Relaxed structures: F-43m AlSb(110) on Fd-3m MgSc2S4(110)

3 cells of AlSb(110) on 1 of MgSc2S4(110), with [1-1-2] along [1-10]; the film is strained by −0.4% and −0.4% in the plane and +0.4% along its normal. The learned potential PET-MAD placed the film on the substrate, for up to three pairs of terminations. DFT then relaxed up to 6 Å on each side of the interface, with the rest of the substrate held and the rest of the film rigid, and the same atoms of each slab alone.

The interface (33 Al, 10 Mg, 40 S, 33 Sb and 20 Sc atoms), relaxed in r2SCAN+rVV10:
136
Lattice="7.5195 0 0 0 10.6342 0 0 0 56" pbc="T T F"
S 3.776 6.367 6.663
S 3.757 1.553 7
Sc 3.76 4.106 7.183
Mg 3.76 7.926 8.493
S 1.801 9.395 8.739
S 5.714 9.401 8.744
Sc 2.06 1.17 8.842
Sc 5.458 1.175 8.841
S 1.918 3.827 8.796
S 5.599 3.829 8.801
Mg -0.001 5.178 9.067
S 0.001 1.29 10.393
Sc 0 9.346 10.506
S 3.757 1.477 10.614
Sc 3.76 4.069 10.693
S 3.759 6.582 10.715
S 7.518 6.778 10.753
Mg 3.76 0 12.504
Mg 0 2.659 12.504
S 1.991 4.066 12.504
S 5.529 4.066 12.504
Sc 1.88 6.646 12.504
Sc 5.64 6.646 12.504
S 1.769 9.226 12.504
S 5.751 9.226 12.504
S 3.76 6.568 14.273
S 0 6.725 14.273
Sc 3.76 3.988 14.383
Sc 0 9.305 14.383
S 0 1.251 14.494
S 3.76 1.408 14.494
Sc 1.88 1.329 16.263
Sc 5.64 1.329 16.263
S 1.991 3.909 16.263
S 5.529 3.909 16.263
Mg 0 5.317 16.263
Mg 3.76 7.976 16.263
S 1.769 9.383 16.263
S 5.751 9.383 16.263
S 0 1.251 18.032
S 3.76 1.408 18.032
Sc 3.76 3.988 18.143
Sc 0 9.305 18.143
S 3.76 6.568 18.254
S 0 6.725 18.254
S 5.525 4.038 19.937
Mg 3.784 10.571 19.911
S 1.945 4.032 19.962
Sc 1.877 6.618 20.023
Sc 5.651 6.629 20.03
Mg 7.496 2.588 20.095
S 1.798 9.183 20.111
S 5.796 9.209 20.075
Sc 3.701 3.876 21.785
S 3.766 6.487 21.792
S 0.025 6.674 21.814
S 3.596 1.26 21.988
S 0.127 1.2 22.134
Sc 0.054 9.25 22.11
Mg 3.623 8.661 22.865
S 5.704 3.667 23.254
Sc 5.531 1.161 23.535
S 5.71 9.369 23.732
S 2.158 3.905 23.819
Mg 0.039 5.2 23.775
Sc 1.882 1.257 24.02
S 1.708 9.397 24.056
Sc 4.307 4.108 25.28
S 3.986 1.607 25.552
S 6.304 5.612 25.808
Sb 0.181 1.794 26.792
Sb 5.317 8.798 27.036
Sb 2.562 5.379 27.229
Al 0.031 4.458 27.306
Al 5.243 0.783 27.372
Al 2.978 7.926 27.723
Al 1.317 1.006 29.174
Sb 3.856 1.839 29.392
Al 3.822 4.504 29.431
Al 6.278 7.998 29.37
Sb 1.26 8.976 29.402
Sb 6.346 5.332 29.5
Sb 0.113 1.796 31.491
Al 5.095 0.946 31.582
Al 0.083 4.449 31.631
Sb 2.568 5.396 31.6
Al 2.572 8.07 31.576
Sb 5.098 8.917 31.581
Al 1.323 0.952 33.761
Sb 3.834 1.833 33.761
Al 3.829 4.497 33.761
Sb 6.341 5.378 33.761
Al 6.336 8.041 33.761
Sb 1.328 8.923 33.761
Al 5.083 0.952 35.949
Sb 0.075 1.833 35.949
Al 0.07 4.497 35.949
Sb 2.581 5.378 35.949
Al 2.576 8.041 35.949
Sb 5.088 8.923 35.949
Al 1.323 0.952 38.137
Sb 3.834 1.833 38.137
Al 3.829 4.497 38.137
Sb 6.341 5.378 38.137
Al 6.336 8.041 38.137
Sb 1.328 8.923 38.137
Al 5.083 0.952 40.325
Sb 0.075 1.833 40.325
Al 0.07 4.497 40.325
Sb 2.581 5.378 40.325
Al 2.576 8.041 40.325
Sb 5.088 8.923 40.325
Al 1.323 0.952 42.513
Sb 3.834 1.833 42.513
Al 3.829 4.497 42.513
Sb 6.341 5.378 42.513
Al 6.336 8.041 42.513
Sb 1.328 8.923 42.513
Al 5.099 0.941 44.677
Sb 0.099 1.819 44.722
Al 0.085 4.486 44.677
Sb 2.605 5.363 44.722
Al 2.592 8.03 44.677
Sb 5.112 8.908 44.722
Sb 3.82 1.841 46.843
Sb 6.327 5.386 46.843
Sb 1.314 8.931 46.843
Al 1.3 0.966 46.981
Al 3.806 4.511 46.981
Al 6.313 8.056 46.981
Al 5.475 0.662 48.515
Al 0.462 4.207 48.515
Al 2.969 7.751 48.515
Sb 0.235 1.71 49.32
Sb 2.742 5.255 49.32
Sb 5.248 8.799 49.32

The strained slab of F-43m AlSb(110) alone (33 Al and 33 Sb atoms), relaxed in r2SCAN+rVV10:
66
Lattice="7.5195 0 0 0 10.6342 0 0 0 35.84" pbc="T T F"
Sb 0.25 1.698 6.74
Sb 2.756 5.242 6.739
Sb 5.262 8.788 6.739
Al 5.49 0.652 7.542
Al 0.475 4.196 7.541
Al 2.982 7.74 7.541
Al 1.313 0.957 9.079
Al 3.819 4.502 9.078
Al 6.327 8.047 9.078
Sb 3.834 1.833 9.214
Sb 6.34 5.378 9.214
Sb 1.329 8.922 9.213
Sb 0.111 1.811 11.337
Sb 2.618 5.355 11.337
Sb 5.125 8.9 11.337
Al 5.113 0.932 11.381
Al 0.1 4.476 11.38
Al 2.607 8.021 11.38
Al 1.337 0.942 13.543
Sb 3.849 1.823 13.543
Al 3.844 4.487 13.543
Sb 6.355 5.368 13.543
Al 6.35 8.031 13.543
Sb 1.342 8.913 13.543
Al 5.097 0.942 15.731
Sb 0.089 1.823 15.731
Al 0.084 4.487 15.731
Sb 2.596 5.368 15.731
Al 2.591 8.031 15.731
Sb 5.102 8.913 15.731
Al 1.337 0.942 17.919
Sb 3.849 1.823 17.919
Al 3.844 4.487 17.919
Sb 6.355 5.368 17.919
Al 6.35 8.031 17.919
Sb 1.342 8.913 17.919
Al 5.097 0.942 20.107
Sb 0.089 1.823 20.107
Al 0.084 4.487 20.107
Sb 2.596 5.368 20.107
Al 2.591 8.031 20.107
Sb 5.102 8.913 20.107
Al 1.337 0.942 22.295
Sb 3.849 1.823 22.295
Al 3.844 4.487 22.295
Sb 6.355 5.368 22.295
Al 6.35 8.031 22.295
Sb 1.342 8.913 22.295
Al 5.113 0.931 24.458
Sb 0.113 1.809 24.504
Al 0.1 4.476 24.458
Sb 2.62 5.353 24.504
Al 2.607 8.02 24.458
Sb 5.126 8.898 24.504
Sb 3.835 1.831 26.625
Sb 6.341 5.376 26.625
Sb 1.328 8.921 26.625
Al 1.314 0.956 26.763
Al 3.821 4.501 26.763
Al 6.327 8.046 26.763
Al 5.49 0.652 28.297
Al 0.477 4.197 28.297
Al 2.983 7.741 28.297
Sb 0.25 1.7 29.102
Sb 2.756 5.245 29.102
Sb 5.263 8.789 29.102
